Relaxed crystal structures

NbI3 (C2/m), relaxed in r2SCAN+rVV10:
{"group": "C2/m", "cell": {"a": 7.242, "b": 12.49, "c": 6.492, "beta": 90.67}, "sites": [["Nb", "2a", 0, 0, 0], ["Nb", "2c", 0, 0, 0.5], ["I", "4i", 0.3228, 0, 0.247], ["I", "8j", 0.1624, 0.1619, 0.7485]]}

KNbW2Se6 (P-62m), relaxed in r2SCAN+rVV10:
{"group": "P-62m", "cell": {"a": 5.836, "c": 8.473}, "sites": [["K", "1b", 0, 0, 0.5], ["Nb", "1a", 0, 0, 0], ["W", "2c", "1/3", "2/3", 0], ["Se", "6i", 0.3422, 0, 0.1954]]}

NbSeCl (P63mc), relaxed in r2SCAN+rVV10:
{"group": "P6_3mc", "cell": {"a": 3.338, "c": 13.04}, "sites": [["Nb", "2b", "1/3", "2/3", 0.25], ["Se", "2b", "2/3", "1/3", 0.3802], ["Cl", "2b", "2/3", "1/3", 0.1236]]}

NbSeCl (P21/m), relaxed in r2SCAN+rVV10:
{"group": "P2_1/m", "cell": {"a": 6.095, "b": 3.375, "c": 6.539, "beta": 93.46}, "sites": [["Nb", "2e", 0.192, 0.25, 1.0085], ["Se", "2e", 0.1023, 0.75, 0.2862], ["Cl", "2e", 0.5934, 0.25, 0.205]]}

NbSeF (P63mc), relaxed in r2SCAN:
{"group": "P6_3mc", "cell": {"a": 3.206, "c": 12.104}, "sites": [["Nb", "2b", "1/3", "2/3", 0.25], ["Se", "2b", "2/3", "1/3", 0.3934], ["F", "2b", "2/3", "1/3", 0.1443]]}

Nb3TeSe2Cl3 (Cm), relaxed in r2SCAN+rVV10:
{"group": "Cm", "cell": {"a": 5.848, "b": 10.126, "c": 6.986, "beta": 105.92}, "sites": [["Nb", "2a", 0.345, 0, 0], ["Nb", "4b", 0.8388, 0.1688, 0.0007], ["Te", "2a", 0.1011, 0, 0.2856], ["Se", "4b", 0.0899, 0.3335, 0.252], ["Cl", "2a", 0.9283, 0, 0.762], ["Cl", "4b", 0.9276, 0.3327, 0.7546]]}
